Relaxed structures: Cmcm Hf3AlN(001) on C2/c Cu6Sn5(110)

7 cells of Hf3AlN(001) on 2 of Cu6Sn5(110), with [510] along [001]; the film is strained by +1.6% and −3.6% in the plane and +1.3% along its normal. The learned potential PET-MAD placed the film on the substrate, for up to three pairs of terminations. DFT then relaxed up to 6 Å on each side of the interface, with the rest of the substrate held and the rest of the film rigid, and the same atoms of each slab alone.

The interface (21 Al, 48 Cu, 63 Hf, 21 N and 40 Sn atoms), relaxed in r2SCAN+rVV10:
193
Lattice="1.2248 9.7472 0 -13.1201 0 0 0 0 38.4" pbc="T T F"
Sn -11.465 4.542 6.959
Sn -4.905 4.542 6.959
Sn -8.296 3.844 7.356
Sn -1.736 3.844 7.356
Sn -10.366 0.705 7.852
Sn -3.806 0.705 7.852
Cu -12.591 2.311 7.923
Cu -6.031 2.311 7.923
Cu -11.816 7.016 7.867
Cu -5.256 7.016 7.867
Sn -5.499 9.491 8.576
Sn 1.061 9.491 8.576
Sn -7.651 6.553 8.673
Sn -1.091 6.553 8.673
Cu -10.444 3.14 9.043
Cu -3.884 3.14 9.043
Cu -9.81 8.087 8.966
Cu -3.249 8.087 8.966
Cu -8.219 1.822 9.113
Cu -1.659 1.822 9.113
Sn -10.869 5.656 9.798
Sn -4.309 5.656 9.798
Cu -7.859 9.215 10.027
Cu -1.299 9.215 10.027
Cu -8.502 4.327 10.126
Cu -1.942 4.327 10.126
Sn -12.731 3.032 10.476
Sn -6.171 3.032 10.476
Cu -8.824 6.902 11.065
Cu -2.264 6.902 11.065
Cu -7.239 0.634 11.249
Cu -0.679 0.634 11.249
Cu -6.614 5.581 11.202
Cu -0.054 5.581 11.202
Sn -9.623 1.972 11.293
Sn -3.063 1.972 11.293
Sn -10.274 9.098 11.419
Sn -3.714 9.098 11.419
Cu -11.091 6.54 12.329
Cu -4.531 6.54 12.329
Sn -6.747 8.043 12.3
Sn -0.187 8.043 12.3
Cu -11.9 1.691 12.626
Cu -5.34 1.691 12.626
Sn -8.845 4.884 12.764
Sn -2.285 4.884 12.764
Sn -12.191 4.327 13.411
Sn -5.677 4.393 13.516
Cu -9.146 7.592 13.533
Cu -2.614 7.558 13.533
Sn -7.713 1.304 13.85
Sn -1.163 1.276 13.869
Cu -9.966 2.771 13.942
Cu -3.43 2.766 13.953
Sn -4.179 0.204 14.582
Sn -10.741 0.267 14.676
Cu -0.633 8.585 14.731
Sn -11.419 7.219 14.841
Sn -4.912 7.173 14.909
Cu -7.22 8.645 14.856
Cu -1.304 3.716 14.993
Cu -7.882 3.786 15.072
Cu -5.679 2.382 15.204
Cu -12.255 2.369 15.269
Sn -1.774 6.212 15.663
Sn -8.447 6.407 15.781
Cu -6.5 0.049 15.948
Cu -11.798 9.73 15.962
Cu -12.459 5.002 16.067
Sn -10.204 3.78 16.431
Cu -6.026 4.854 16.35
Sn -3.533 3.517 16.623
Cu -4.53 1.063 17.126
Cu 0.395 7.171 17.117
Cu -6.353 7.274 17.128
Sn -1.045 9.309 17.082
Cu -4.08 5.986 17.256
Sn -7.657 9.68 17.253
Cu -11.523 1.445 17.559
Sn -0.47 3.164 17.581
Sn -6.678 2.587 17.712
Sn -10.46 8.526 17.895
Cu -8.072 5.083 17.965
Cu -10.65 5.901 18.017
Sn -4.155 8.503 18.024
Cu -2.011 6.951 18.085
Cu -2.428 1.733 18.223
Cu -9.183 2.462 18.26
Hf -11.661 3.355 19.739
Hf -5.936 4.841 19.659
Hf -0.085 6.19 19.706
Hf -7.485 7.559 19.656
Hf -10.232 0.529 19.867
Hf -4.538 2.021 19.852
Hf -1.733 8.948 19.882
Hf -0.309 0.615 20.034
N -11.201 5.44 20.122
N -2.439 1.325 20.197
N -9.682 2.66 20.227
N -3.95 4.099 20.186
Hf -1.872 3.457 20.348
N -5.514 6.86 20.265
N 0.308 8.265 20.26
N -6.986 9.595 20.314
Hf -9.141 4.784 20.438
Hf -3.394 6.226 20.358
Hf -7.642 1.936 20.58
Hf -10.725 7.551 20.586
Hf -5.012 8.938 20.766
Al 0.149 2.634 22.249
Al -7.124 4.088 22.335
Al -1.371 5.519 22.3
Al -8.671 6.831 22.341
Al -10.326 9.741 22.328
Hf -2.739 1.121 22.386
Al -5.56 1.352 22.414
Hf -10.106 2.465 22.424
Hf -4.296 3.88 22.397
Hf -11.663 5.212 22.399
Hf -5.893 6.584 22.435
Hf -0.031 8.053 22.41
Al -2.836 8.284 22.401
Hf -7.503 9.382 22.47
Hf -7.63 2.016 24.244
Hf -1.82 3.43 24.231
Hf -10.676 7.598 24.235
Hf -4.891 8.984 24.247
Hf -0.325 0.637 24.306
Hf -9.151 4.801 24.264
Hf -3.364 6.199 24.265
N -2.377 1.306 24.626
N -9.7 2.699 24.626
N -3.902 4.091 24.626
N -11.224 5.484 24.626
N -5.426 6.876 24.626
N 0.372 8.269 24.626
N -6.951 9.661 24.626
Hf -10.239 0.587 24.962
Hf -4.442 1.979 24.962
Hf -11.764 3.372 24.962
Hf -5.966 4.764 24.962
Hf -0.168 6.156 24.962
Hf -7.49 7.549 24.962
Hf -1.693 8.941 24.962
Al -12.274 1.276 26.846
Al -6.476 2.669 26.846
Al -0.678 4.061 26.846
Al -8.001 5.454 26.846
Al -2.203 6.846 26.846
Al -9.525 8.239 26.846
Al -3.727 9.631 26.846
Hf -7.803 0.118 26.857
Hf -2.005 1.51 26.857
Hf -9.327 2.903 26.857
Hf -3.529 4.295 26.857
Hf -10.852 5.688 26.857
Hf -5.054 7.08 26.857
Hf 0.744 8.473 26.857
Hf -10.252 0.58 28.74
Hf -4.454 1.972 28.74
Hf -11.776 3.364 28.74
Hf -5.979 4.757 28.74
Hf -0.181 6.149 28.74
Hf -7.503 7.542 28.74
Hf -1.705 8.934 28.74
N -2.39 1.297 29.052
N -9.712 2.69 29.052
N -3.914 4.082 29.052
N -11.237 5.475 29.052
N -5.439 6.867 29.052
N 0.359 8.26 29.052
N -6.963 9.652 29.052
Hf -0.311 0.63 29.434
Hf -7.633 2.023 29.434
Hf -1.835 3.415 29.434
Hf -9.158 4.808 29.434
Hf -3.36 6.2 29.434
Hf -10.682 7.593 29.434
Hf -4.884 8.985 29.434
Hf -2.793 1.073 31.211
Hf -10.115 2.466 31.211
Hf -4.317 3.858 31.211
Hf -11.639 5.251 31.211
Hf -5.842 6.643 31.211
Hf -0.044 8.036 31.211
Hf -7.366 9.428 31.211
Al -5.683 1.294 31.431
Al 0.115 2.687 31.431
Al -7.208 4.079 31.431
Al -1.41 5.472 31.431
Al -8.732 6.864 31.431
Al -2.934 8.257 31.431
Al -10.256 9.649 31.431

The strained slab of Cmcm Hf3AlN(001) alone (21 Al, 63 Hf and 21 N atoms), relaxed in r2SCAN+rVV10:
105
Lattice="1.2248 9.7472 0 -13.1201 0 0 0 0 25.6" pbc="T T F"
Hf -10.261 0.591 7.033
Hf -4.463 1.983 7.033
Hf -11.785 3.376 7.033
Hf -5.987 4.768 7.033
Hf -0.189 6.161 7.033
Hf -7.512 7.553 7.033
Hf -1.714 8.945 7.033
N -2.411 1.305 7.187
N -9.733 2.697 7.187
N -3.935 4.09 7.187
N -11.257 5.482 7.187
N -5.459 6.875 7.187
N 0.338 8.267 7.187
N -6.984 9.66 7.187
Hf -0.352 0.628 7.633
Hf -7.675 2.021 7.633
Hf -1.877 3.413 7.633
Hf -9.199 4.806 7.633
Hf -3.401 6.198 7.633
Hf -10.723 7.591 7.633
Hf -4.925 8.983 7.633
Hf -2.78 1.095 9.528
Al -5.63 1.332 9.517
Hf -10.102 2.487 9.528
Al 0.168 2.725 9.517
Hf -4.305 3.88 9.528
Al -7.155 4.117 9.517
Hf -11.627 5.272 9.528
Al -1.357 5.51 9.517
Hf -5.829 6.664 9.528
Al -8.679 6.902 9.517
Hf -0.031 8.057 9.528
Al -2.881 8.295 9.517
Hf -7.354 9.449 9.528
Al -10.203 9.687 9.517
Hf -0.306 0.649 11.416
Hf -7.628 2.042 11.416
Hf -1.831 3.434 11.416
Hf -9.153 4.826 11.416
Hf -3.355 6.219 11.416
Hf -10.677 7.611 11.416
Hf -4.879 9.004 11.416
N -2.374 1.326 11.759
N -9.696 2.719 11.759
N -3.898 4.111 11.759
N -11.22 5.503 11.759
N -5.422 6.896 11.759
N 0.376 8.289 11.759
N -6.947 9.681 11.759
Hf -10.236 0.607 12.095
Hf -4.438 1.999 12.095
Hf -11.76 3.391 12.095
Hf -5.962 4.784 12.095
Hf -0.164 6.176 12.095
Hf -7.486 7.569 12.095
Hf -1.688 8.961 12.095
Hf -7.799 0.138 13.991
Al -12.27 1.296 13.979
Hf -2.001 1.53 13.991
Al -6.472 2.689 13.979
Hf -9.323 2.923 13.991
Al -0.674 4.081 13.979
Hf -3.525 4.315 13.991
Al -7.996 5.474 13.979
Hf -10.848 5.708 13.991
Al -2.199 6.866 13.979
Hf -5.05 7.1 13.991
Al -9.521 8.259 13.979
Hf 0.748 8.493 13.991
Al -3.723 9.651 13.979
Hf -10.248 0.599 15.873
Hf -4.45 1.992 15.873
Hf -11.772 3.384 15.873
Hf -5.974 4.777 15.873
Hf -0.177 6.169 15.873
Hf -7.499 7.562 15.873
Hf -1.701 8.954 15.873
N -2.386 1.317 16.185
N -9.708 2.71 16.185
N -3.91 4.102 16.185
N -11.233 5.495 16.185
N -5.435 6.887 16.185
N 0.363 8.28 16.185
N -6.959 9.672 16.185
Hf -0.307 0.65 16.567
Hf -7.629 2.042 16.567
Hf -1.831 3.435 16.567
Hf -9.154 4.827 16.567
Hf -3.356 6.22 16.567
Hf -10.678 7.612 16.567
Hf -4.88 9.005 16.567
Hf -2.789 1.093 18.344
Hf -10.111 2.486 18.344
Hf -4.313 3.878 18.344
Hf -11.635 5.271 18.344
Hf -5.838 6.663 18.344
Hf -0.04 8.056 18.344
Hf -7.362 9.448 18.344
Al -5.679 1.314 18.565
Al 0.119 2.707 18.565
Al -7.204 4.099 18.565
Al -1.406 5.492 18.565
Al -8.728 6.884 18.565
Al -2.93 8.277 18.565
Al -10.252 9.669 18.565

The interface (21 Al, 48 Cu, 63 Hf, 21 N and 40 Sn atoms), relaxed in r2SCAN+rVV10:
193
Lattice="1.2248 9.7472 0 -13.1201 0 0 0 0 38.4" pbc="T T F"
Sn -11.465 4.542 7.04
Sn -4.905 4.542 7.04
Sn -8.296 3.844 7.437
Sn -1.736 3.844 7.437
Sn -10.366 0.705 7.933
Sn -3.806 0.705 7.933
Cu -11.816 7.016 7.947
Cu -5.256 7.016 7.947
Cu -12.591 2.311 8.004
Cu -6.031 2.311 8.004
Sn -5.499 9.491 8.657
Sn 1.061 9.491 8.657
Sn -7.651 6.553 8.754
Sn -1.091 6.553 8.754
Cu -9.81 8.087 9.047
Cu -3.249 8.087 9.047
Cu -10.444 3.14 9.124
Cu -3.884 3.14 9.124
Cu -8.219 1.822 9.193
Cu -1.659 1.822 9.193
Sn -10.869 5.656 9.879
Sn -4.309 5.656 9.879
Cu -7.859 9.215 10.108
Cu -1.299 9.215 10.108
Cu -8.502 4.327 10.206
Cu -1.942 4.327 10.206
Sn -12.731 3.032 10.557
Sn -6.171 3.032 10.557
Cu -8.824 6.902 11.145
Cu -2.264 6.902 11.145
Cu -7.239 0.634 11.33
Cu -0.679 0.634 11.33
Cu -6.614 5.581 11.283
Cu -0.054 5.581 11.283
Sn -9.623 1.972 11.374
Sn -3.063 1.972 11.374
Sn -10.274 9.098 11.5
Sn -3.714 9.098 11.5
Cu -11.091 6.54 12.41
Cu -4.531 6.54 12.41
Sn -6.747 8.043 12.381
Sn -0.187 8.043 12.381
Cu -11.9 1.691 12.707
Cu -5.34 1.691 12.707
Sn -8.845 4.884 12.845
Sn -2.285 4.884 12.845
Sn -12.178 4.325 13.515
Sn -5.682 4.406 13.598
Cu -9.149 7.546 13.631
Cu -2.64 7.562 13.62
Sn -1.164 1.217 13.895
Sn -7.72 1.33 13.918
Cu -9.94 2.787 14.012
Cu -3.397 2.754 13.965
Sn -10.689 0.247 14.702
Sn -4.138 0.204 14.675
Cu -0.633 8.549 14.834
Cu -7.207 8.717 14.944
Cu -1.279 3.638 15.032
Sn -11.448 7.09 14.983
Sn -5.014 7.175 15.047
Cu -12.194 2.308 15.222
Cu -5.594 2.4 15.198
Cu -7.893 3.826 15.229
Sn -1.661 6.151 15.648
Cu -6.571 0.238 16.031
Sn -8.254 6.557 15.959
Cu -11.786 9.691 15.951
Cu -12.501 4.873 16.316
Cu -6.035 4.989 16.506
Sn -10.239 3.628 16.581
Sn -3.475 3.407 16.691
Cu -4.408 1.06 17.212
Cu -3.912 5.864 17.202
Sn -0.901 9.286 17.255
Cu -11.33 1.214 17.427
Sn -0.552 2.594 17.407
Cu 0.462 7.048 17.477
Sn -6.722 2.516 17.578
Sn -10.234 8.252 17.598
Sn -4.102 8.422 17.671
Sn -7.345 9.495 17.731
Cu -8.166 4.796 17.826
Cu -1.938 6.942 18.018
Cu -11.23 5.365 18.581
Cu -9.592 2.437 18.78
Cu -5.692 6.606 18.806
Cu -2.493 1.394 18.857
Al -3.459 5.847 19.78
Al -0.413 0.343 19.904
Hf -12.138 3.004 19.904
Hf -0.474 5.888 19.919
Hf -8.039 7.163 19.938
Hf -10.625 0.217 19.968
Hf -4.889 1.681 19.974
Al -1.999 3.444 19.982
Hf -6.461 4.353 19.973
Al -9.324 4.607 19.968
Al -11.003 7.459 20.004
Hf -2.109 8.686 19.982
Al -7.723 1.629 20.079
Al -5.175 8.895 20.058
Hf -2.414 1.215 21.812
Hf -11.284 5.342 21.837
Hf -5.505 6.721 21.809
Hf -9.737 2.539 21.851
Hf -3.991 3.965 21.91
Hf 0.271 8.146 21.944
Hf -7.055 9.465 21.996
N -11.84 3.219 22.143
N -10.338 0.425 22.208
N -4.517 1.846 22.192
N -6.065 4.612 22.18
N -0.254 6.006 22.183
N -7.598 7.359 22.175
N -1.785 8.829 22.21
Hf -2.321 6.691 22.445
Hf -12.381 1.123 22.472
Hf -6.584 2.508 22.547
Hf -0.765 3.907 22.502
Hf -8.123 5.273 22.511
Hf -9.658 8.065 22.505
Hf -3.83 9.488 22.509
Al -7.074 0.418 24.447
Hf -9.945 0.655 24.434
Al -1.278 1.817 24.409
Hf -4.12 2.063 24.434
Al -8.617 3.198 24.428
Hf -11.455 3.438 24.409
Al -2.79 4.619 24.412
Hf -5.658 4.843 24.425
Al -10.138 5.985 24.419
Hf 0.133 6.231 24.421
Al -4.335 7.379 24.396
Hf -7.19 7.598 24.428
Al -11.651 8.794 24.431
Hf -1.391 9.015 24.429
Hf -12.393 1.112 26.327
Hf -6.595 2.505 26.327
Hf -0.797 3.897 26.327
Hf -8.119 5.29 26.327
Hf -2.321 6.682 26.327
Hf -9.644 8.075 26.327
Hf -3.846 9.467 26.327
N -10.328 0.439 26.66
N -4.531 1.831 26.66
N -11.853 3.224 26.66
N -6.055 4.616 26.66
N -0.257 6.009 26.66
N -7.579 7.401 26.66
N -1.781 8.794 26.66
Hf -2.462 1.155 26.98
Hf -9.785 2.548 26.98
Hf -3.987 3.94 26.98
Hf -11.309 5.333 26.98
Hf -5.511 6.725 26.98
Hf 0.287 8.117 26.98
Hf -7.035 9.51 26.98
Hf -10.688 0.237 28.896
Al -0.46 0.452 28.9
Hf -4.89 1.63 28.896
Al -7.782 1.844 28.9
Hf -12.212 3.022 28.896
Al -1.984 3.237 28.9
Hf -6.414 4.415 28.896
Al -9.306 4.629 28.9
Hf -0.616 5.807 28.896
Al -3.508 6.021 28.9
Hf -7.939 7.2 28.896
Al -10.831 7.414 28.9
Hf -2.141 8.592 28.896
Al -5.033 8.806 28.9
Hf -2.49 1.142 30.821
Hf -9.812 2.534 30.821
Hf -4.014 3.927 30.821
Hf -11.337 5.319 30.821
Hf -5.539 6.712 30.821
Hf 0.259 8.104 30.821
Hf -7.063 9.496 30.821
N -10.367 0.419 31.26
N -4.569 1.811 31.26
N -11.891 3.204 31.26
N -6.093 4.596 31.26
N -0.296 5.989 31.26
N -7.618 7.381 31.26
N -1.82 8.774 31.26
Hf -12.413 1.106 31.381
Hf -6.615 2.498 31.381
Hf -0.817 3.891 31.381
Hf -8.139 5.284 31.381
Hf -2.342 6.676 31.381
Hf -9.664 8.068 31.381
Hf -3.866 9.461 31.381

The strained slab of Cmcm Hf3AlN(001) alone (21 Al, 63 Hf and 21 N atoms), relaxed in r2SCAN+rVV10:
105
Lattice="1.2248 9.7472 0 -13.1201 0 0 0 0 25.6" pbc="T T F"
Al -0.418 0.487 7.056
Al -7.741 1.88 7.056
Al -1.943 3.272 7.056
Al -9.265 4.665 7.056
Al -3.467 6.057 7.056
Al -10.789 7.449 7.056
Al -4.992 8.842 7.056
Hf -10.673 0.256 7.261
Hf -4.875 1.649 7.261
Hf -12.197 3.041 7.261
Hf -6.4 4.434 7.261
Hf -0.602 5.826 7.261
Hf -7.924 7.219 7.261
Hf -2.126 8.611 7.261
Hf -2.414 1.196 9.029
Hf -9.737 2.588 9.029
Hf -3.939 3.981 9.029
Hf -11.261 5.373 9.029
Hf -5.463 6.766 9.029
Hf 0.335 8.158 9.029
Hf -6.988 9.55 9.029
N -10.302 0.464 9.405
N -4.504 1.856 9.405
N -11.826 3.249 9.405
N -6.028 4.641 9.405
N -0.23 6.034 9.405
N -7.553 7.426 9.405
N -1.755 8.819 9.405
Hf -12.369 1.139 9.744
Hf -6.571 2.531 9.744
Hf -0.773 3.923 9.744
Hf -8.095 5.316 9.744
Hf -2.297 6.708 9.744
Hf -9.619 8.101 9.744
Hf -3.822 9.493 9.744
Al -7.078 0.436 11.614
Hf -9.91 0.683 11.614
Al -1.28 1.829 11.614
Hf -4.112 2.075 11.614
Al -8.602 3.221 11.614
Hf -11.435 3.468 11.614
Al -2.804 4.614 11.614
Hf -5.637 4.86 11.614
Al -10.126 6.006 11.614
Hf 0.161 6.253 11.614
Al -4.329 7.399 11.614
Hf -7.161 7.645 11.614
Al -11.651 8.791 11.614
Hf -1.363 9.038 11.614
Hf -12.374 1.134 13.513
Hf -6.577 2.526 13.513
Hf -0.779 3.919 13.513
Hf -8.101 5.311 13.513
Hf -2.303 6.704 13.513
Hf -9.625 8.096 13.513
Hf -3.828 9.489 13.513
N -10.31 0.461 13.846
N -4.512 1.853 13.846
N -11.835 3.246 13.846
N -6.037 4.638 13.846
N -0.239 6.03 13.846
N -7.561 7.423 13.846
N -1.763 8.815 13.846
Hf -2.444 1.177 14.166
Hf -9.766 2.569 14.166
Hf -3.968 3.962 14.166
Hf -11.291 5.354 14.166
Hf -5.493 6.747 14.166
Hf 0.305 8.139 14.166
Hf -7.017 9.532 14.166
Hf -10.67 0.259 16.082
Al -0.442 0.473 16.087
Hf -4.872 1.651 16.082
Al -7.764 1.866 16.087
Hf -12.194 3.044 16.082
Al -1.966 3.258 16.087
Hf -6.396 4.436 16.082
Al -9.288 4.651 16.087
Hf -0.598 5.829 16.082
Al -3.49 6.043 16.087
Hf -7.92 7.221 16.082
Al -10.812 7.436 16.087
Hf -2.123 8.614 16.082
Al -5.015 8.828 16.087
Hf -2.472 1.163 18.007
Hf -9.794 2.556 18.007
Hf -3.996 3.948 18.007
Hf -11.319 5.341 18.007
Hf -5.521 6.733 18.007
Hf 0.277 8.126 18.007
Hf -7.045 9.518 18.007
N -10.349 0.44 18.447
N -4.551 1.833 18.447
N -11.873 3.225 18.447
N -6.075 4.618 18.447
N -0.277 6.01 18.447
N -7.6 7.403 18.447
N -1.802 8.795 18.447
Hf -12.395 1.128 18.567
Hf -6.597 2.52 18.567
Hf -0.799 3.913 18.567
Hf -8.121 5.305 18.567
Hf -2.323 6.698 18.567
Hf -9.646 8.09 18.567
Hf -3.848 9.483 18.567

The interface (21 Al, 48 Cu, 63 Hf, 21 N and 40 Sn atoms), relaxed in r2SCAN+rVV10:
193
Lattice="1.2248 9.7472 0 -13.1201 0 0 0 0 38.4" pbc="T T F"
Cu -8.027 1.294 6.99
Cu -1.467 1.294 6.99
Sn -11.456 4.535 7.045
Sn -4.896 4.535 7.045
Sn -8.319 3.888 7.423
Sn -1.758 3.888 7.423
Sn -10.35 0.675 7.905
Sn -3.79 0.675 7.905
Cu -11.776 6.986 7.943
Cu -5.216 6.986 7.943
Cu -12.538 2.291 7.974
Cu -5.978 2.291 7.974
Sn -5.511 9.449 8.648
Sn 1.049 9.449 8.648
Sn -7.627 6.593 8.755
Sn -1.067 6.593 8.755
Cu -10.428 3.119 9.133
Cu -3.868 3.119 9.133
Cu -9.807 8.097 9.072
Cu -3.247 8.097 9.072
Cu -8.18 1.876 9.357
Cu -1.62 1.876 9.357
Sn -10.857 5.643 9.9
Sn -4.296 5.643 9.9
Cu -8.482 4.334 10.21
Cu -1.922 4.334 10.21
Cu -7.892 9.258 10.156
Cu -1.332 9.258 10.156
Sn -12.688 3.04 10.566
Sn -6.128 3.04 10.566
Cu -8.814 6.889 11.151
Cu -2.254 6.889 11.151
Cu -7.203 0.614 11.333
Cu -0.643 0.614 11.333
Cu -6.604 5.586 11.284
Cu -0.044 5.586 11.284
Sn -9.635 1.982 11.432
Sn -3.075 1.982 11.432
Sn -10.259 9.072 11.573
Sn -3.699 9.072 11.573
Cu -11.091 6.54 12.432
Cu -4.531 6.54 12.432
Sn -6.747 8.043 12.403
Sn -0.187 8.043 12.403
Cu -11.9 1.691 12.729
Cu -5.34 1.691 12.729
Sn -8.845 4.884 12.867
Sn -2.285 4.884 12.867
Sn -12.185 4.33 13.57
Sn -5.718 4.4 13.606
Cu -2.589 7.545 13.636
Cu -9.16 7.59 13.621
Sn -7.728 1.316 13.924
Sn -1.151 1.236 13.955
Cu -3.416 2.776 14.039
Cu -9.974 2.804 14.103
Sn -4.116 0.196 14.65
Sn -10.711 0.262 14.759
Cu -0.611 8.537 14.913
Cu -7.207 8.625 14.914
Sn -11.421 7.066 14.981
Sn -4.893 7.157 14.968
Cu -1.293 3.685 15.089
Cu -5.661 2.385 15.241
Cu -7.927 3.737 15.304
Cu -12.241 2.366 15.364
Sn -1.734 6.179 15.715
Sn -8.462 6.409 15.85
Cu -6.464 0.047 15.952
Cu -11.755 9.629 15.975
Cu -12.448 4.888 16.395
Cu -6.009 4.85 16.405
Sn -10.12 3.429 16.842
Sn -3.544 3.474 16.774
Cu -4.491 1.076 17.118
Cu -6.33 7.297 17.143
Cu 0.292 7.274 17.158
Cu -4.077 5.979 17.281
Sn -7.578 9.671 17.288
Sn -0.903 9.715 17.254
Cu -11.591 1.292 17.582
Sn -0.662 2.892 17.613
Sn -6.828 2.491 17.663
Sn -10.392 8.395 17.895
Cu -8.036 5.059 17.964
Cu -10.662 5.773 18.041
Sn -4.101 8.533 18.015
Cu -2.017 6.921 18.095
Hf -5.923 4.724 19.638
Hf -7.48 7.474 19.646
Hf -11.656 3.276 19.665
Hf -0.075 6.086 19.676
Hf -10.201 0.521 19.808
Hf -4.46 1.871 19.752
Hf -1.693 8.824 19.88
Hf -0.328 0.518 19.969
N -3.93 3.961 20.13
N -11.197 5.359 20.128
N -2.434 1.219 20.166
N -9.672 2.582 20.21
N -5.514 6.755 20.232
Hf -3.391 6.112 20.325
N 0.346 8.141 20.256
N -6.976 9.52 20.277
Hf -1.873 3.313 20.356
Hf -9.136 4.673 20.413
Hf -7.645 1.862 20.549
Hf -10.714 7.454 20.584
Hf -5.012 8.83 20.738
Al 0.167 2.518 22.213
Al -7.117 3.988 22.314
Al -1.366 5.413 22.267
Al -8.646 6.729 22.318
Al -10.312 9.657 22.287
Hf -2.727 0.996 22.364
Al -5.548 1.253 22.36
Hf -10.099 2.374 22.4
Hf -4.29 3.774 22.358
Hf -11.663 5.101 22.377
Hf -5.87 6.477 22.406
Hf -0.023 7.952 22.395
Al -2.831 8.171 22.375
Hf -7.493 9.289 22.436
Hf -7.613 1.916 24.212
Hf -1.805 3.326 24.198
Hf -9.14 4.7 24.237
Hf -3.351 6.093 24.237
Hf -10.659 7.497 24.197
Hf -4.877 8.884 24.216
Hf -0.31 0.532 24.282
N -2.363 1.204 24.597
N -9.685 2.596 24.597
N -3.887 3.989 24.597
N -11.21 5.381 24.597
N -5.412 6.774 24.597
N 0.386 8.166 24.597
N -6.936 9.559 24.597
Hf -10.225 0.484 24.933
Hf -4.427 1.877 24.933
Hf -11.749 3.269 24.933
Hf -5.952 4.662 24.933
Hf -0.154 6.054 24.933
Hf -7.476 7.447 24.933
Hf -1.678 8.839 24.933
Hf -7.789 0.016 26.828
Al -12.26 1.174 26.817
Hf -1.991 1.408 26.828
Al -6.462 2.567 26.817
Hf -9.313 2.801 26.828
Al -0.664 3.959 26.817
Hf -3.515 4.193 26.828
Al -7.986 5.352 26.817
Hf -10.837 5.585 26.828
Al -2.188 6.744 26.817
Hf -5.039 6.978 26.828
Al -9.511 8.136 26.817
Hf 0.758 8.37 26.828
Al -3.713 9.529 26.817
Hf -10.238 0.477 28.711
Hf -4.44 1.87 28.711
Hf -11.762 3.262 28.711
Hf -5.964 4.655 28.711
Hf -0.166 6.047 28.711
Hf -7.488 7.439 28.711
Hf -1.691 8.832 28.711
N -2.376 1.195 29.023
N -9.698 2.587 29.023
N -3.9 3.98 29.023
N -11.222 5.372 29.023
N -5.424 6.765 29.023
N 0.373 8.157 29.023
N -6.949 9.55 29.023
Hf -0.297 0.528 29.405
Hf -7.619 1.92 29.405
Hf -1.821 3.313 29.405
Hf -9.143 4.705 29.405
Hf -3.345 6.098 29.405
Hf -10.668 7.49 29.405
Hf -4.87 8.883 29.405
Hf -2.779 0.971 31.182
Hf -10.101 2.364 31.182
Hf -4.303 3.756 31.182
Hf -11.625 5.148 31.182
Hf -5.827 6.541 31.182
Hf -0.029 7.933 31.182
Hf -7.352 9.326 31.182
Al -5.669 1.192 31.402
Al 0.129 2.584 31.402
Al -7.193 3.977 31.402
Al -1.395 5.369 31.402
Al -8.717 6.762 31.402
Al -2.92 8.154 31.402
Al -10.242 9.547 31.402
